Relaxed structures from a DFT study of gaseous GaF2(OH); name: difluoro(hydroxo)gallium

They can include metastable forms and fragments. An ion may have rearranged or come apart. Learned potentials proposed many of the starting structures.

The neutral form of GaF2(OH) (2 F, 1 Ga, 1 H and 1 O atoms, singlet), relaxed in ωB97X-D3(BJ):
5
pbc="F F F"
Ga 0.323 -0.215 -0.234
F 0.907 -1.785 -0.68
F 1.194 1.163 -0.851
O -1.092 -0.039 0.796
H -1.332 0.876 0.969

The cation of GaF2(OH) (2 F, 1 Ga, 1 H and 1 O atoms, charge +1, doublet), relaxed in ωB97X-D3(BJ):
5
pbc="F F F"
Ga 0.564 -0.266 -0.498
F 0.544 -1.925 -0.19
F 1.19 1.161 -1.142
O -1.113 0.369 0.445
H -1.185 0.661 1.386

The anion of GaF2(OH) (2 F, 1 Ga, 1 H and 1 O atoms, charge -1, doublet), relaxed in ωB97X-D3(BJ):
5
pbc="F F F"
Ga 0.662 -0.291 0.239
F 0.776 -1.699 -0.925
F 1.001 1.245 -0.724
O -1.105 -0.086 0.797
H -1.333 0.831 0.613
